Relaxed structures from a DFT study of a free-standing (001) film of 6 cation layers cut from brookite (Pbca) TiO2; indexed on a 9.2 × 5.4 × 5.1 Å cell, with 5 HF taken up on each face per 50 Å² cell

They can include metastable forms, forms that only their symmetry keeps from distorting, and reference structures, such as a clean host or a free molecule. Many lattices were held, and may come from another functional. Learned potentials proposed many of the starting structures, and made any amorphous part.

A film (10 F, 10 H, 48 O and 24 Ti atoms), relaxed in r2SCAN+rVV10:
92
Lattice="5.4414 0 0 0 9.1668 0 0 0 33.4" pbc="T T F"
H 3.178 7.048 7.022
O 3.657 6.217 7.106
H 2.978 5.566 7.371
F 1.817 4.418 8.027
F 4.632 0.156 8.081
H 2.897 1.739 8.128
H 4.492 6.454 8.313
O 3.317 2.202 8.864
H 0.494 6.982 8.929
F 0.639 2.342 9.004
O 5.047 6.654 9.162
F 2.148 7.181 9.304
Ti 4.769 1.083 9.617
Ti 2.166 3.638 9.634
O 3.544 4.66 10.038
F 0.837 0.03 10.1
O 3.538 0.085 10.612
O 0.806 4.508 10.633
Ti 4.807 5.674 10.891
Ti 2.194 7.932 10.986
O 4.804 2.117 11.359
O 2.104 2.497 11.387
O 0.607 7.078 11.741
O 3.344 6.717 11.793
Ti 3.223 1.273 12.244
Ti 0.526 3.323 12.245
O 4.652 4.677 12.537
O 1.931 9.075 12.531
O 4.636 0.098 13.19
O 1.916 4.49 13.201
Ti 0.503 7.992 13.417
Ti 3.24 5.722 13.493
O 3.318 2.119 13.942
O 0.602 2.458 13.935
O 4.849 6.702 14.343
O 2.122 7.046 14.331
Ti 4.909 1.154 14.831
Ti 2.18 3.393 14.846
O 3.528 4.669 15.097
O 0.811 9.076 15.085
O 3.531 0.09 15.754
O 0.806 4.484 15.752
Ti 4.947 5.788 16.006
Ti 2.203 7.98 15.984
O 4.826 2.118 16.505
O 2.11 2.463 16.514
O 3.336 6.703 16.888
O 0.62 7.048 16.896
Ti 3.243 1.187 17.417
Ti 0.498 3.379 17.395
O 4.64 4.682 17.65
O 1.915 9.076 17.648
O 4.636 0.09 18.317
O 1.918 4.497 18.305
Ti 3.266 5.773 18.556
Ti 0.537 8.012 18.571
O 3.324 2.12 19.071
O 0.596 2.464 19.059
O 4.844 6.708 19.466
O 2.128 7.047 19.46
Ti 2.206 3.444 19.909
Ti 4.942 1.174 19.984
O 3.529 4.676 20.201
O 0.81 9.068 20.212
O 3.514 0.092 20.871
O 0.793 4.489 20.864
Ti 4.919 5.844 21.157
Ti 2.223 7.893 21.158
O 2.103 2.449 21.609
O 4.839 2.088 21.661
O 3.341 6.669 22.015
O 0.642 7.049 22.043
Ti 3.252 1.234 22.416
Ti 0.639 3.492 22.511
O 4.639 4.658 22.769
O 1.908 9.081 22.789
F 4.609 9.136 23.302
O 1.902 4.506 23.364
Ti 3.28 5.528 23.768
Ti 0.677 8.083 23.785
F 3.297 1.984 24.099
O 0.399 2.512 24.24
F 4.806 6.824 24.399
H 4.951 2.184 24.473
O 2.129 6.964 24.538
H 0.953 2.712 25.089
H 2.548 7.426 25.275
F 0.815 9.01 25.32
F 3.629 4.747 25.375
H 2.467 3.601 26.031
O 1.789 2.949 26.295
H 2.268 2.118 26.378

A film (10 F, 10 H, 48 O and 24 Ti atoms), relaxed in r2SCAN+rVV10:
92
Lattice="5.4414 0 0 0 9.1668 0 0 0 33.2" pbc="T T F"
H 4.861 4.475 7.047
O 4.298 5.256 6.979
H 3.39 4.95 7.151
F 4.662 0.189 7.918
F 1.798 4.405 7.867
H 2.812 1.677 8.041
H 4.702 6.128 8.14
O 3.289 2.201 8.698
F 0.603 2.379 8.84
H 0.498 6.981 8.762
O 5.052 6.629 8.969
F 2.157 7.169 9.152
Ti 4.762 1.088 9.451
Ti 2.163 3.646 9.496
F 0.842 0.049 9.935
O 3.554 4.653 9.877
O 3.535 0.092 10.45
O 0.805 4.524 10.482
Ti 4.803 5.696 10.739
Ti 2.191 7.937 10.809
O 4.797 2.129 11.208
O 2.096 2.505 11.229
O 3.334 6.724 11.632
O 0.592 7.098 11.57
Ti 3.217 1.279 12.09
Ti 0.514 3.33 12.087
O 4.648 4.692 12.38
O 1.927 9.083 12.371
O 4.63 0.11 13.032
O 1.912 4.502 13.045
Ti 3.234 5.734 13.337
Ti 0.503 8.009 13.256
O 3.31 2.129 13.785
O 0.594 2.472 13.78
O 4.848 6.715 14.183
O 2.118 7.06 14.172
Ti 4.902 1.168 14.676
Ti 2.173 3.407 14.688
O 3.523 4.683 14.941
O 0.804 9.089 14.926
O 3.525 0.104 15.598
O 0.801 4.499 15.595
Ti 4.942 5.804 15.847
Ti 2.197 7.994 15.827
O 4.82 2.132 16.349
O 2.104 2.478 16.358
O 3.329 6.718 16.73
O 0.613 7.063 16.739
Ti 0.492 3.395 17.239
Ti 3.235 1.202 17.261
O 4.634 4.698 17.493
O 1.908 9.09 17.49
O 1.911 4.513 18.148
O 4.628 0.106 18.161
Ti 3.26 5.789 18.399
Ti 0.53 8.028 18.415
O 3.315 2.135 18.915
O 0.588 2.481 18.902
O 4.838 6.724 19.31
O 2.122 7.064 19.303
Ti 4.934 1.191 19.828
Ti 2.197 3.461 19.753
O 3.522 4.693 20.045
O 0.802 9.084 20.056
O 3.507 0.109 20.715
O 0.786 4.506 20.709
Ti 4.911 5.861 21.001
Ti 2.215 7.91 21.002
O 4.831 2.105 21.504
O 2.094 2.466 21.453
O 3.332 6.686 21.859
O 0.633 7.066 21.887
Ti 3.244 1.252 22.259
Ti 0.631 3.509 22.355
O 4.632 4.676 22.614
O 1.9 9.098 22.633
F 4.601 9.155 23.146
O 1.894 4.523 23.208
Ti 3.271 5.546 23.613
Ti 0.668 8.101 23.629
F 3.289 2.004 23.942
O 0.39 2.53 24.085
F 4.797 6.842 24.242
H 4.943 2.201 24.318
O 2.119 6.981 24.383
H 0.944 2.729 24.935
H 2.537 7.441 25.122
F 3.618 4.767 25.221
F 0.807 9.029 25.164
H 2.458 3.618 25.88
O 1.78 2.964 26.142
H 2.26 2.133 26.221

A film (10 F, 10 H, 48 O and 24 Ti atoms), relaxed in r2SCAN+rVV10:
92
Lattice="5.4414 0 0 0 9.1668 0 0 0 33.1" pbc="T T F"
H 2.146 0.12 7.045
O 1.58 8.507 6.985
H 0.673 8.817 7.157
F 4.524 0.207 7.868
F 1.947 4.422 7.927
H 0.097 2.928 8.041
H 1.985 7.64 8.149
O 0.574 2.406 8.699
H 3.226 6.792 8.77
F 3.326 2.228 8.851
O 2.337 7.142 8.978
F 4.884 6.601 9.157
Ti 4.891 0.962 9.5
Ti 2.043 3.521 9.458
F 3.565 4.556 9.947
O 0.837 9.119 9.884
O 3.531 0.082 10.484
O 0.816 4.51 10.46
Ti 2.09 8.078 10.747
Ti 4.912 5.837 10.816
O 4.821 2.102 11.232
O 2.08 2.477 11.216
O 3.319 6.672 11.577
O 0.62 7.046 11.637
Ti 3.24 1.28 12.087
Ti 0.501 3.329 12.102
O 4.653 4.688 12.38
O 1.934 9.079 12.384
O 4.639 0.103 13.049
O 1.915 4.495 13.04
Ti 3.229 5.758 13.267
Ti 0.52 8.034 13.339
O 3.32 2.13 13.786
O 0.597 2.471 13.791
O 4.844 6.716 14.18
O 2.133 7.061 14.189
Ti 4.895 1.192 14.686
Ti 2.192 3.432 14.69
O 3.531 4.684 14.933
O 0.807 9.09 14.945
O 3.528 0.107 15.607
O 0.81 4.5 15.598
Ti 4.934 5.786 15.835
Ti 2.218 7.976 15.851
O 4.826 2.133 16.357
O 2.111 2.478 16.362
O 3.34 6.713 16.74
O 0.615 7.059 16.74
Ti 0.507 3.394 17.249
Ti 3.233 1.204 17.264
O 4.639 4.691 17.493
O 1.916 9.084 17.502
O 4.636 0.102 18.166
O 1.918 4.508 18.155
Ti 3.273 5.777 18.416
Ti 0.532 8.017 18.409
O 3.322 2.13 18.923
O 0.594 2.475 18.908
O 4.846 6.716 19.316
O 2.13 7.058 19.307
Ti 4.939 1.175 19.834
Ti 2.205 3.451 19.76
O 3.529 4.686 20.049
O 0.809 9.077 20.061
O 3.513 0.105 20.72
O 0.792 4.496 20.715
Ti 4.927 5.86 21.012
Ti 2.223 7.911 20.999
O 4.848 2.091 21.522
O 2.106 2.464 21.462
O 3.344 6.683 21.865
O 0.646 7.059 21.886
Ti 3.253 1.251 22.283
Ti 0.636 3.492 22.354
O 4.636 4.666 22.614
O 1.907 9.096 22.641
O 1.888 4.534 23.217
F 4.601 9.139 23.151
Ti 3.277 5.544 23.599
Ti 0.681 8.102 23.641
F 3.284 2.016 23.941
O 0.387 2.559 24.123
H 4.939 2.209 24.33
F 4.836 6.814 24.251
O 2.15 6.988 24.398
H 0.739 3.057 24.952
H 2.626 7.51 25.058
F 3.643 4.79 25.232
F 0.777 9.005 25.172
H 2.052 4.234 25.942
O 1.145 3.924 26.115
H 0.58 4.704 26.055
